Relaxed point defects in Ho2Pt2O7 (Fd-3m)

Each is one defect in a periodic cell, named by the atoms that it adds and removes. Nearby atoms may have rearranged, and its site needn't be the most stable one. Unless it was free, the lattice is the bulk crystal's, which may come from another functional.

One Ho vacancy (Ho15O56Pt16, charge -2, atomic moments summing to 0.9 μB), loosely relaxed in r2SCAN:
87
Lattice="0 10.1445 0 -10.1445 0 0 0 0 10.1445" pbc="T T T"
Ho -2.457 7.687 0.029
O -1.286 3.829 0.913
O -6.314 8.858 0.914
O -8.815 1.329 1.324
O -5.996 1.264 1.258
O -3.814 3.468 1.276
O -8.88 4.148 1.259
O -6.676 6.33 1.276
O -3.801 6.343 1.267
O -0.908 6.317 1.286
O -3.827 9.236 1.286
O -1.734 1.391 1.389
O -8.753 8.409 1.389
O -6.341 3.803 1.599
O -1.388 8.756 1.737
Pt -5.09 2.536 2.534
Ho -0.029 2.46 2.456
Pt -7.607 5.053 2.534
Ho -2.534 5.072 2.531
Ho -5.072 7.61 2.531
Ho -7.684 10.114 2.456
Pt -2.549 0 2.55
Pt 0.001 7.595 2.551
O -3.813 1.278 3.459
O -8.866 6.331 3.459
O -1.286 0.912 3.826
O -6.343 1.594 3.798
O -8.549 3.801 3.798
O -4.154 3.804 3.802
O -1.27 3.805 3.803
O -6.34 5.99 3.801
O -1.278 6.677 3.812
O -9.232 8.858 3.826
O -6.339 8.874 3.803
O -3.467 8.866 3.812
O -8.881 1.263 4.139
O -3.802 6.342 4.151
Pt -10.141 0.002 5.07
Ho -5.07 0.001 5.07
Pt -7.609 2.535 5.051
Ho -2.533 2.536 5.07
Ho -10.143 5.073 5.07
Pt -5.071 5.073 5.069
Ho -7.608 7.611 5.07
Pt -2.531 7.613 5.087
O -6.339 3.804 5.989
O -1.26 8.884 5.999
O -6.676 1.28 6.327
O -3.803 1.272 6.336
O -0.91 1.289 6.313
O -8.863 3.469 6.327
O -3.801 4.158 6.339
O -8.872 6.341 6.336
O -5.985 6.343 6.339
O -1.593 6.346 6.341
O -3.798 8.55 6.342
O -8.854 9.234 6.313
O -1.275 3.816 6.68
O -6.328 8.869 6.68
Pt -7.592 0.002 7.589
Ho -5.069 2.537 7.608
Pt -10.141 2.551 7.589
Ho -7.607 5.075 7.608
Pt -2.532 5.091 7.608
Pt -5.053 7.613 7.609
Ho -2.458 0.033 7.683
Ho -10.112 7.686 7.683
O -8.753 1.39 8.402
O -3.8 6.344 8.539
O -1.388 1.737 8.75
O -8.408 8.756 8.75
O -1.326 8.818 8.815
O -6.315 0.912 8.853
O -9.232 3.829 8.853
O -6.339 3.804 8.873
O -3.467 3.817 8.863
O -1.26 6.001 8.881
O -6.327 6.676 8.864
O -4.142 8.884 8.881
O -3.826 1.29 9.229
O -8.854 6.318 9.229
Pt -5.071 0 10.141
Ho -7.683 2.46 10.111
Pt -2.549 2.554 10.141
Pt -10.143 5.073 10.141
Ho -5.07 5.074 10.142
Pt -7.589 7.596 10.141

One Pt vacancy (Ho16O56Pt15, charge -4), loosely relaxed in r2SCAN:
87
Lattice="0 10.1445 0 -10.1445 0 0 0 0 10.1445" pbc="T T T"
Ho -5.073 5.071 -0.001
Pt -7.61 7.608 -0.001
Ho -2.547 7.596 0.002
Ho 0 10.143 -0.001
O -1.274 3.802 0.93
O -6.34 8.869 0.929
O -3.827 3.446 1.224
O -6.696 6.316 1.224
O -3.812 6.33 1.244
O -8.882 1.26 1.261
O -6.052 1.252 1.254
O -1.6 1.261 1.262
O -8.89 4.09 1.254
O -0.925 6.338 1.272
O -8.881 8.544 1.262
O -3.804 9.217 1.273
O -6.326 3.816 1.616
O -1.262 8.88 1.6
Pt -5.048 2.523 2.524
Ho -0.002 2.545 2.547
Pt -7.619 5.095 2.525
Pt -0.001 7.609 2.534
Ho -7.597 10.14 2.546
Pt -2.533 10.141 2.535
Ho -2.666 5.069 2.665
Ho -5.073 7.475 2.667
O -3.827 1.223 3.444
O -8.92 6.315 3.444
O -4.057 3.727 3.727
O -6.416 6.085 3.729
O -1.272 0.925 3.803
O -6.326 1.612 3.817
O -8.53 3.816 3.818
O -1.244 3.81 3.813
O -1.224 6.693 3.826
O -9.217 8.869 3.803
O -6.331 8.898 3.813
O -3.45 8.918 3.827
O -8.89 1.252 4.092
O -3.727 6.413 4.057
Pt -2.523 7.619 5.045
Pt -7.619 2.523 5.096
Ho -2.668 2.665 5.07
Ho -0.001 5.07 5.072
Ho -7.478 7.476 5.071
Ho -5.072 10.142 5.072
Pt 0 10.141 5.071
O -6.414 3.725 6.086
O -1.254 8.888 6.052
O -6.696 1.222 6.316
O -3.812 1.242 6.33
O -0.925 1.27 6.34
O -8.919 3.446 6.317
O -8.9 6.329 6.33
O -1.615 6.324 6.325
O -3.818 8.526 6.325
O -8.871 9.216 6.34
O -3.728 4.054 6.416
O -6.087 6.415 6.415
O -1.223 3.827 6.698
O -6.316 8.918 6.698
Ho -5.071 2.664 7.478
Ho -7.477 5.069 7.474
Ho -2.546 0.001 7.595
Pt 0 2.533 7.61
Pt -2.524 5.045 7.619
Ho -10.141 7.595 7.597
Pt -5.098 7.618 7.62
Pt -7.61 10.142 7.61
O -8.882 1.26 8.542
O -3.819 6.323 8.526
O -6.34 0.924 8.87
O -1.263 1.596 8.881
O -9.217 3.802 8.87
O -6.332 3.811 8.899
O -3.449 3.825 8.919
O -1.254 6.051 8.889
O -6.318 6.693 8.919
O -8.546 8.88 8.882
O -4.091 8.888 8.889
O -1.262 8.88 8.882
O -3.804 1.272 9.214
O -8.872 6.339 9.215
Ho -7.598 2.545 10.141
Pt -2.534 2.533 10.143
Pt -0.001 5.069 10.143
Pt -5.072 10.142 10.143

One interstitial Ho atom (Ho17O56Pt16, charge +3), loosely relaxed in r2SCAN:
89
Lattice="0 10.1445 0 -10.1445 0 0 0 0 10.1445" pbc="T T T"
Pt -2.546 2.564 0.009
Pt -7.581 7.597 0.009
O -1.246 3.826 0.887
O -6.317 8.896 0.888
O -0.849 6.445 1.162
O -3.698 9.295 1.162
O -5.998 1.207 1.267
O -8.87 1.273 1.272
O -1.599 1.308 1.264
O -3.861 3.484 1.327
O -8.936 4.145 1.266
O -6.658 6.281 1.326
O -3.802 6.342 1.266
O -8.835 8.545 1.265
O -1.211 8.932 1.595
O -6.489 3.654 1.703
Ho -2.134 5.188 2.416
Ho -4.953 8.01 2.418
Pt -2.486 0.03 2.521
Ho -5.062 5.081 2.528
Pt -10.113 7.656 2.52
Pt -5.11 2.389 2.576
Ho -0.008 2.486 2.553
Pt -7.755 5.033 2.574
Ho -7.657 10.135 2.553
O -3.803 1.207 3.462
O -8.937 6.34 3.462
O -1.269 0.93 3.822
O -6.374 1.52 3.838
O -8.623 3.769 3.837
O -1.28 3.817 3.79
O -1.247 6.719 3.78
O -9.214 8.874 3.822
O -6.326 8.864 3.791
O -3.424 8.897 3.781
O -4.24 3.654 3.955
O -6.491 5.903 3.954
O -3.863 6.283 4.123
O -8.886 1.257 4.165
Pt -2.545 7.598 5.043
Pt -7.628 2.516 5.091
Ho -2.514 2.52 5.087
Ho -0.009 5.054 5.121
Ho -7.623 7.629 5.087
Ho -5.089 10.136 5.122
Pt -0.008 10.135 5.082
Pt -5.11 5.034 5.219
O -1.287 8.856 5.973
O -6.374 3.77 6.087
O -6.701 1.258 6.349
O -3.809 1.274 6.333
O -8.886 3.442 6.349
O -8.87 6.335 6.333
O -1.6 6.342 6.299
O -3.801 8.545 6.299
O -0.925 1.256 6.35
O -3.804 4.146 6.401
O -5.999 6.34 6.401
O -8.887 9.218 6.351
O -1.269 3.785 6.677
O -6.358 8.875 6.677
Ho -2.517 0.021 7.585
Ho -5.089 2.486 7.617
Pt -0.009 2.525 7.616
Ho -7.658 5.054 7.616
Pt -2.486 5.086 7.577
Ho -10.122 7.626 7.586
Pt -5.057 7.657 7.576
Pt -7.619 10.137 7.615
O -8.888 1.256 8.534
O -3.699 6.445 8.457
O -1.211 6.012 8.819
O -4.132 8.932 8.819
O -1.239 8.904 8.847
O -6.359 0.93 8.877
O -1.288 1.634 8.895
O -9.214 3.785 8.877
O -6.327 3.817 8.888
O -3.425 3.828 8.856
O -6.317 6.72 8.855
O -8.508 8.857 8.895
O -3.802 1.308 9.207
O -8.836 6.342 9.206
Ho -4.956 5.19 9.743
Ho -10.122 0.021 10.125
Pt -5.057 0.031 10.095
Ho -7.624 2.52 10.122
Pt -10.113 5.086 10.094
Ho -2.47 7.673 10.078

One interstitial Ho atom (Ho17O56Pt16, charge +2, atomic moments summing to 0.9 μB), loosely relaxed in r2SCAN:
89
Lattice="0 10.1445 0 -10.1445 0 0 0 0 10.1445" pbc="T T T"
Pt -2.545 2.564 0.008
Pt -7.58 7.598 0.008
O -1.25 3.826 0.887
O -6.317 8.892 0.887
O -0.853 6.439 1.167
O -3.705 9.29 1.167
O -6.015 1.2 1.252
O -8.874 1.269 1.273
O -1.597 1.309 1.267
O -3.852 3.5 1.315
O -8.944 4.125 1.25
O -6.646 6.289 1.315
O -3.805 6.34 1.272
O -8.835 8.547 1.267
O -1.215 8.929 1.585
O -6.489 3.654 1.69
Ho -2.146 5.185 2.419
Ho -4.958 7.998 2.421
Pt -2.486 0.028 2.522
Ho -5.076 5.068 2.547
Pt -10.115 7.657 2.522
Pt -5.103 2.387 2.564
Ho -0.002 2.491 2.553
Pt -7.757 5.041 2.563
Ho -7.652 10.141 2.553
O -3.795 1.206 3.469
O -8.938 6.349 3.469
O -1.267 0.932 3.822
O -6.374 1.517 3.838
O -8.626 3.77 3.837
O -1.277 3.817 3.789
O -1.249 6.716 3.78
O -9.211 8.877 3.822
O -6.326 8.866 3.79
O -3.427 8.895 3.78
O -4.224 3.654 3.955
O -6.49 5.921 3.954
O -3.856 6.289 4.122
O -8.887 1.257 4.164
Pt -2.544 7.599 5.044
Pt -7.627 2.518 5.094
Ho -2.521 2.525 5.085
Ho -0.002 5.053 5.116
Ho -7.619 7.622 5.085
Ho -5.091 10.141 5.117
Pt -0.009 10.135 5.081
Pt -5.1 5.044 5.227
O -1.286 8.857 5.979
O -6.37 3.773 6.09
O -3.808 1.269 6.335
O -0.928 1.258 6.349
O -8.875 6.336 6.335
O -1.596 6.338 6.298
O -3.804 8.547 6.298
O -8.886 9.215 6.349
O -6.694 1.255 6.354
O -8.889 3.451 6.354
O -3.786 4.123 6.409
O -6.02 6.357 6.407
O -1.264 3.786 6.677
O -6.358 8.879 6.677
Ho -2.519 0.019 7.587
Ho -5.087 2.491 7.611
Pt -0.008 2.526 7.616
Ho -7.653 5.056 7.611
Pt -2.484 5.082 7.581
Ho -10.124 7.625 7.587
Pt -5.061 7.659 7.58
Pt -7.618 10.136 7.616
O -8.887 1.257 8.535
O -3.704 6.439 8.459
O -1.215 6.03 8.823
O -4.114 8.928 8.823
O -1.239 8.905 8.848
O -6.359 0.932 8.873
O -1.287 1.626 8.894
O -9.211 3.785 8.872
O -6.326 3.818 8.887
O -3.426 3.828 8.86
O -6.316 6.718 8.859
O -8.517 8.857 8.894
O -3.805 1.308 9.205
O -8.836 6.339 9.205
Ho -4.956 5.188 9.754
Ho -10.123 0.02 10.127
Pt -5.061 0.026 10.091
Ho -7.622 2.521 10.127
Pt -10.117 5.082 10.091
Ho -2.474 7.669 10.08

One interstitial Pt atom (Ho16O56Pt17, charge +4), loosely relaxed in r2SCAN:
89
Lattice="0 10.1445 0 -10.1445 0 0 0 0 10.1445" pbc="T T T"
O -1.268 3.804 0.898
O -6.34 8.875 0.899
O -5.964 1.208 1.201
O -3.744 3.433 1.206
O -8.935 4.18 1.201
O -6.711 6.398 1.206
O -8.862 1.282 1.278
O -1.596 1.264 1.259
O -3.819 6.325 1.279
O -0.934 6.342 1.261
O -8.88 8.548 1.26
O -3.802 9.209 1.261
O -1.269 8.875 1.573
O -6.345 3.801 1.716
Pt -4.873 2.337 2.332
Pt -7.804 5.268 2.335
Ho -0.069 2.496 2.489
Ho -2.462 5.117 2.487
Pt -0.03 7.639 2.517
Ho -5.03 7.678 2.489
Ho -7.651 10.072 2.488
Pt -2.504 10.113 2.517
O -3.74 1.209 3.422
O -8.934 6.403 3.424
O -1.265 0.901 3.798
O -6.336 1.713 3.801
O -8.437 3.805 3.796
Pt -6.338 3.801 3.801
O -4.264 3.798 3.808
O -1.272 3.804 3.8
O -6.342 5.885 3.802
O -1.268 6.705 3.799
O -9.243 8.879 3.798
O -6.341 8.875 3.8
O -3.44 8.876 3.8
O -8.934 1.209 4.175
O -3.743 6.399 4.171
Ho -2.463 2.492 5.112
Ho -0.07 5.115 5.108
Pt -2.504 7.64 5.084
Ho -7.652 7.68 5.111
Ho -5.029 10.074 5.109
Pt -0.032 10.113 5.083
Pt -7.806 2.34 5.264
Pt -4.873 5.273 5.265
O -6.338 3.805 5.892
O -1.268 8.877 6.038
O -3.819 1.283 6.321
O -0.937 1.262 6.34
O -8.861 6.325 6.32
O -1.595 6.344 6.339
O -3.8 8.548 6.339
O -8.882 9.207 6.34
O -6.717 1.211 6.394
O -8.935 3.429 6.394
O -3.741 4.182 6.395
O -5.964 6.405 6.395
O -1.266 3.805 6.703
O -6.338 8.881 6.702
Pt -0.032 2.519 7.635
Pt -2.505 5.088 7.635
Pt -5.058 7.641 7.635
Ho -0.01 7.618 7.614
Pt -7.626 10.114 7.634
Ho -2.526 10.134 7.615
Ho -5.029 2.495 7.674
Ho -7.65 5.115 7.674
O -8.883 1.263 8.542
O -3.802 6.343 8.54
O -6.339 0.901 8.868
O -1.269 1.566 8.872
O -9.243 3.805 8.869
O -6.341 3.804 8.874
O -3.439 3.805 8.873
O -1.268 6.031 8.873
O -6.339 6.705 8.873
O -8.578 8.876 8.872
O -4.113 8.877 8.873
O -1.272 8.872 8.875
O -3.801 1.264 9.2
O -8.88 6.343 9.199
Ho -7.653 2.493 10.069
Pt -2.506 2.52 10.109
Ho -5.03 5.115 10.07
Pt -0.029 5.086 10.109
Pt -7.625 7.637 10.11
Ho -2.528 7.617 10.131
Pt -5.059 10.114 10.108
Ho -0.011 10.133 10.129

One interstitial Pt atom (Ho16O56Pt17, charge +2), loosely relaxed in r2SCAN:
89
Lattice="0 10.1445 0 -10.1445 0 0 0 0 10.1445" pbc="T T T"
Pt -0.02 5.058 0.009
Pt -7.625 7.585 0.004
O -1.527 3.896 0.697
O -1.763 1 0.925
O -4.118 3.317 0.912
O -6.353 8.855 0.921
O -8.87 1.236 1.287
O -6.027 1.222 1.287
O -8.952 4.127 1.328
O -6.703 6.315 1.263
O -0.923 6.322 1.299
O -3.838 6.356 1.266
O -8.884 8.52 1.265
O -3.835 9.182 1.28
O -6.461 3.749 1.62
O -1.298 8.776 1.606
Pt -2.183 2.843 2.26
Pt -5.126 2.562 2.482
Pt -10.123 7.603 2.549
Ho -5.129 7.629 2.512
Ho -7.573 10.078 2.514
Pt -2.5 10.08 2.48
Pt -7.626 5.081 2.553
Ho -2.56 5.446 2.705
Ho -9.751 2.481 2.775
O -3.511 1.542 3.254
O -8.864 6.353 3.483
O -1.122 0.853 3.692
O -4.2 3.939 3.68
O -1.234 3.844 3.781
O -6.362 6.018 3.798
O -9.186 8.849 3.81
O -6.332 8.873 3.828
O -6.2 1.621 3.889
O -8.456 3.864 3.924
O -1.211 6.754 3.898
O -3.443 8.999 3.876
O -8.712 1.172 4.213
O -3.876 6.478 4.183
Pt -7.524 2.53 5.127
Ho -10.107 5.116 5.116
Pt -5.09 5.109 5.052
Ho -7.605 7.603 5.095
Pt -2.537 7.678 5.113
Pt -10.099 10.113 5.068
Ho -2.505 2.572 5.183
Ho -5.117 10.09 5.167
O -6.301 3.825 6.01
O -1.243 8.898 6.008
O -3.796 1.277 6.298
O -0.893 1.298 6.264
O -3.765 4.181 6.255
O -6.665 1.243 6.382
O -8.829 3.456 6.361
O -8.876 6.338 6.358
O -6.014 6.339 6.355
O -1.608 6.38 6.352
O -3.818 8.544 6.376
O -8.872 9.191 6.367
O -1.225 3.842 6.657
O -6.34 8.874 6.71
Pt -10.131 2.538 7.581
Ho -5.116 2.53 7.577
Ho -7.609 5.068 7.619
Pt -2.53 5.087 7.573
Ho -10.139 7.604 7.626
Pt -5.086 7.592 7.622
Pt -7.623 10.124 7.629
Ho -2.527 10.109 7.57
O -8.913 1.243 8.529
O -3.822 6.308 8.519
O -1.307 1.602 8.741
O -3.509 3.78 8.72
O -6.373 0.91 8.901
O -9.239 3.786 8.892
O -6.364 3.789 8.866
O -1.27 5.99 8.873
O -6.367 6.672 8.868
O -8.544 8.846 8.878
O -4.159 8.84 8.892
O -1.275 8.864 8.863
O -3.867 1.174 9.084
O -8.884 6.302 9.249
Pt -2.655 2.467 9.903
Ho -7.627 2.513 10.116
Ho -5.116 5.099 10.116
Ho -2.555 7.591 10.101
Ho -10.124 10.109 10.122
Pt -5.092 10.116 10.137

O in place of one Ho atom (Ho15O57Pt16, charge +1, atomic moments summing to 1.8 μB), loosely relaxed in r2SCAN:
88
Lattice="0 10.1445 0 -10.1445 0 0 0 0 10.1445" pbc="T T T"
Pt -5.091 0.003 0.002
Pt -10.14 5.053 0.002
Ho -2.462 7.682 0.017
O -9.829 0.319 0.326
O -1.283 3.811 0.919
O -6.334 8.861 0.92
O -9.029 1.115 1.113
O -6.069 1.266 1.263
O -3.82 3.447 1.26
O -8.878 4.075 1.263
O -6.699 6.323 1.26
O -3.803 6.341 1.259
O -0.907 6.312 1.283
O -3.833 9.236 1.284
O -1.76 1.395 1.391
O -8.749 8.38 1.391
O -6.349 3.794 1.601
O -1.364 8.78 1.747
Pt -2.554 0.001 2.54
Pt -5.102 2.525 2.525
Ho -0.079 2.548 2.543
Pt -7.618 5.04 2.526
Ho -2.556 5.083 2.532
Ho -5.06 7.589 2.533
Pt 0.001 7.592 2.54
Ho -7.596 10.066 2.544
O -3.823 1.263 3.44
O -8.881 6.321 3.438
O -1.285 0.918 3.809
O -6.351 1.59 3.794
O -8.555 3.793 3.795
O -4.162 3.793 3.789
O -1.274 3.802 3.802
O -6.351 5.982 3.789
O -1.273 6.695 3.799
O -9.226 8.86 3.808
O -6.342 8.871 3.802
O -3.451 8.871 3.8
O -8.879 1.265 4.066
O -3.803 6.34 4.153
Pt -7.62 2.524 5.041
Pt -10.14 0.004 5.05
Ho -2.556 2.536 5.081
Pt -5.078 5.065 5.063
Ho -0.011 5.089 5.085
Ho -7.609 7.588 5.081
Pt -2.527 7.617 5.084
Ho -5.054 10.134 5.085
O -6.352 3.791 5.984
O -1.253 8.891 5.992
O -6.701 1.265 6.328
O -3.806 1.267 6.335
O -0.908 1.286 6.308
O -8.879 3.444 6.327
O -3.803 4.161 6.339
O -8.877 6.338 6.334
O -5.983 6.341 6.34
O -1.599 6.345 6.34
O -3.8 8.544 6.341
O -8.857 9.238 6.308
O -1.269 3.806 6.703
O -6.338 8.874 6.702
Ho -5.057 2.536 7.589
Pt 0 2.541 7.592
Ho -7.609 5.086 7.588
Pt -2.526 5.089 7.613
Pt -5.056 7.618 7.614
Pt -7.6 10.143 7.594
Ho -2.472 0.007 7.669
Ho -10.137 7.672 7.669
O -8.766 1.376 8.385
O -3.801 6.344 8.521
O -1.379 1.754 8.763
O -8.392 8.764 8.762
O -1.305 8.839 8.834
O -6.334 0.919 8.86
O -9.226 3.809 8.859
O -6.345 3.8 8.873
O -3.45 3.805 8.872
O -1.255 5.993 8.889
O -6.34 6.694 8.872
O -4.151 8.889 8.89
O -3.832 1.283 9.231
O -8.861 6.312 9.23
Ho -7.602 2.542 10.059
Pt -2.549 2.539 10.143
Ho -5.055 5.089 10.132
Pt -7.604 7.596 10.141

O in place of one Ho atom (Ho15O57Pt16, charge +3), loosely relaxed in r2SCAN:
88
Lattice="0 10.1445 0 -10.1445 0 0 0 0 10.1445" pbc="T T T"
Pt -5.089 0.003 0.002
Pt -10.141 5.055 0.001
O -9.829 0.318 0.331
O -1.279 3.812 0.921
O -6.333 8.864 0.92
O -9.013 1.13 1.132
O -6.049 1.266 1.263
O -3.81 3.431 1.256
O -8.878 4.095 1.263
O -6.712 6.333 1.256
O -3.806 6.338 1.256
O -0.904 6.319 1.274
O -3.825 9.238 1.273
O -1.765 1.389 1.381
O -8.754 8.377 1.384
O -6.341 3.803 1.621
O -1.362 8.782 1.762
Pt -2.542 0.001 2.531
Pt -5.095 2.521 2.52
Pt -7.622 5.048 2.521
Ho -2.555 5.084 2.533
Ho -5.06 7.589 2.533
Pt -0.001 7.604 2.533
Ho -0.06 2.551 2.551
Ho -7.592 10.083 2.551
O -3.814 1.258 3.416
O -8.887 6.33 3.415
O -1.28 0.914 3.809
O -6.344 1.602 3.8
O -8.543 3.799 3.8
O -4.172 3.793 3.79
O -1.273 3.803 3.803
O -6.351 5.973 3.79
O -1.272 6.714 3.789
O -9.23 8.863 3.81
O -6.341 8.871 3.803
O -3.43 8.874 3.789
O -8.878 1.266 4.082
O -3.804 6.341 4.159
Pt -7.623 2.521 5.048
Pt -10.139 0.004 5.055
Ho -2.554 2.535 5.081
Pt -5.081 5.063 5.065
Ho -0.008 5.087 5.083
Ho -7.609 7.591 5.081
Pt -2.525 7.619 5.081
Ho -5.057 10.136 5.083
O -6.354 3.79 5.983
O -1.255 8.889 5.987
O -6.714 1.259 6.333
O -3.808 1.266 6.332
O -0.906 1.281 6.312
O -8.884 3.431 6.332
O -3.804 4.17 6.342
O -8.878 6.336 6.331
O -5.973 6.34 6.342
O -1.613 6.336 6.33
O -3.809 8.531 6.33
O -8.862 9.239 6.313
O -1.268 3.798 6.723
O -6.346 8.876 6.722
Pt -10.143 2.534 7.599
Ho -5.063 2.534 7.591
Ho -7.61 5.082 7.59
Pt -2.524 5.084 7.614
Pt -5.061 7.62 7.615
Pt -7.608 10.143 7.602
Ho -0.008 7.664 7.659
Ho -2.481 10.136 7.659
O -8.762 1.381 8.37
O -3.812 6.333 8.501
O -1.373 1.764 8.77
O -8.382 8.77 8.772
O -1.321 8.823 8.822
O -6.336 0.915 8.866
O -9.231 3.808 8.865
O -6.345 3.799 8.878
O -3.435 3.796 8.877
O -1.255 5.98 8.884
O -6.349 6.709 8.877
O -4.165 8.89 8.884
O -3.826 1.277 9.231
O -8.867 6.317 9.231
Ho -7.6 2.544 10.078
Pt -2.54 2.536 10.141
Ho -5.059 5.085 10.133
Pt -7.609 7.602 10.143
Ho -2.476 7.668 10.14

O in place of one Ho atom (Ho15O57Pt16, charge -1, atomic moments summing to 1.8 μB), loosely relaxed in r2SCAN:
88
Lattice="0 10.1445 0 -10.1445 0 0 0 0 10.1445" pbc="T T T"
Pt -5.079 0.014 0.014
Pt -2.553 2.574 0.008
Pt -10.131 5.07 0.001
Ho -5.068 5.082 0.005
Pt -7.586 7.592 0.004
Ho -2.517 7.687 0.079
O -1.275 3.836 0.92
O -6.321 8.862 0.92
O -8.827 1.314 1.315
O -6.004 1.273 1.273
O -3.8 3.471 1.288
O -8.868 4.143 1.268
O -6.666 6.332 1.279
O -3.801 6.345 1.285
O -0.899 6.326 1.286
O -3.858 9.245 1.332
O -1.752 1.411 1.409
O -8.748 8.39 1.406
O -6.329 3.806 1.613
O -1.429 8.706 1.854
Pt -5.079 2.537 2.537
Ho -0.014 2.463 2.464
Pt -7.599 5.056 2.533
Ho -2.526 5.077 2.549
Ho -7.668 10.14 2.47
Pt -2.555 0.008 2.576
Pt -10.132 7.6 2.559
Ho -5.071 7.611 2.552
O -8.854 6.34 3.447
O -3.805 1.286 3.467
O -1.277 0.919 3.837
O -6.331 1.605 3.805
O -8.535 3.804 3.805
O -4.142 3.807 3.805
O -1.26 3.805 3.805
O -6.328 5.991 3.806
O -1.249 6.68 3.829
O -9.219 8.861 3.831
O -6.33 8.889 3.806
O -3.459 8.878 3.839
O -8.868 1.27 4.14
O -3.785 6.347 4.164
Pt -10.131 0.002 5.071
Ho -5.069 0.005 5.082
Pt -7.599 2.533 5.056
Ho -2.526 2.55 5.076
Ho -10.129 5.058 5.059
Pt -5.053 5.076 5.076
Ho -7.564 7.606 5.054
Pt -2.508 7.622 5.102
O -6.329 3.807 5.995
O -1.232 8.887 5.994
O -6.665 1.281 6.332
O -3.802 1.288 6.343
O -0.901 1.286 6.326
O -8.852 3.451 6.344
O -3.786 4.168 6.349
O -8.822 6.307 6.307
O -5.964 6.346 6.347
O -1.564 6.35 6.348
O -3.789 8.558 6.348
O -8.832 9.228 6.305
O -1.249 3.831 6.683
O -6.321 8.87 6.692
Pt -7.585 0.005 7.59
Pt -10.133 2.559 7.599
Ho -5.071 2.553 7.612
Ho -7.565 5.054 7.606
Pt -2.509 5.103 7.621
Ho -9.958 7.613 7.61
Pt -5.041 7.62 7.62
Ho -2.521 0.074 7.682
O -8.756 1.398 8.393
O -1.504 8.524 8.525
O -3.791 6.348 8.551
O -1.438 1.856 8.701
O -8.429 8.771 8.771
O -6.321 0.917 8.861
O -9.22 3.831 8.861
O -6.331 3.804 8.891
O -3.458 3.841 8.88
O -1.232 5.991 8.886
O -6.324 6.689 8.869
O -4.157 8.899 8.898
O -3.858 1.331 9.241
O -8.834 6.306 9.225
O -1.441 9.577 9.572
Ho -7.673 2.464 10.134

O in place of one Pt atom (Ho16O57Pt15, charge -2), loosely relaxed in r2SCAN:
88
Lattice="0 10.1445 0 -10.1445 0 0 0 0 10.1445" pbc="T T T"
Ho -7.623 2.56 0.008
Pt 0 5.054 0.006
Pt -7.635 7.609 0.002
Ho -2.554 7.601 0.015
O -1.288 3.778 0.905
O -6.351 8.857 0.937
O -8.898 1.25 1.246
O -3.858 3.432 1.155
O -6.71 6.306 1.202
O -6.082 1.253 1.251
O -1.655 1.262 1.262
O -8.884 4.095 1.272
O -3.814 6.327 1.324
O -0.93 6.318 1.277
O -8.901 8.534 1.274
O -3.834 9.203 1.258
O -6.317 3.824 1.626
O -1.274 8.863 1.583
Ho -10.11 2.536 2.532
Pt -5.05 2.502 2.5
Ho -2.586 4.945 2.522
Pt -7.609 5.103 2.533
Ho -5.194 7.551 2.532
Pt -0.022 7.598 2.538
Pt -2.559 10.093 2.519
Ho -7.625 0.015 2.558
O -3.859 1.156 3.427
O -8.929 6.316 3.45
O -3.956 3.661 3.66
O -6.39 6.145 3.706
O -1.288 0.902 3.776
O -6.318 1.626 3.822
O -8.508 3.832 3.829
O -1.209 3.789 3.788
O -1.289 6.667 3.807
O -3.478 8.765 3.773
O -9.234 8.872 3.794
O -6.345 8.92 3.813
O -8.883 1.275 4.093
O -3.644 6.123 4.392
Ho -2.584 2.522 4.941
Pt -10.143 0.011 5.053
Pt -7.609 2.537 5.101
Ho -10.139 5.066 5.064
Ho -7.522 7.499 5.061
Pt -2.508 7.6 5.113
Ho -5.074 10.133 5.071
O -4.402 5.462 5.468
O -1.284 8.932 5.993
O -6.389 3.713 6.135
O -3.649 4.378 6.14
O -6.708 1.208 6.304
O -3.813 1.325 6.323
O -0.93 1.279 6.317
O -8.928 3.456 6.314
O -8.921 6.331 6.326
O -8.892 9.225 6.34
O -1.549 6.392 6.392
O -3.816 8.544 6.351
O -6.196 6.475 6.469
O -1.285 3.81 6.669
O -6.319 8.945 6.711
Ho -5.189 2.544 7.54
Ho -7.521 5.068 7.495
Pt -7.632 0.007 7.607
Ho -2.553 0.019 7.599
Pt -0.02 2.54 7.596
Pt -2.506 5.111 7.602
Ho -10.109 7.617 7.612
Pt -5.123 7.644 7.642
O -8.9 1.276 8.529
O -3.818 6.351 8.54
O -3.475 3.774 8.768
O -6.347 0.939 8.852
O -1.273 1.583 8.863
O -9.232 3.797 8.87
O -6.344 3.816 8.916
O -1.283 5.999 8.928
O -6.323 6.71 8.94
O -8.559 8.901 8.898
O -4.105 8.898 8.895
O -1.285 8.868 8.866
O -3.832 1.261 9.197
O -8.894 6.343 9.218
Pt -5.091 0.002 10.143
Pt -2.559 2.52 10.094
Ho -5.075 5.073 10.132
Ho -0.021 10.139 10.137
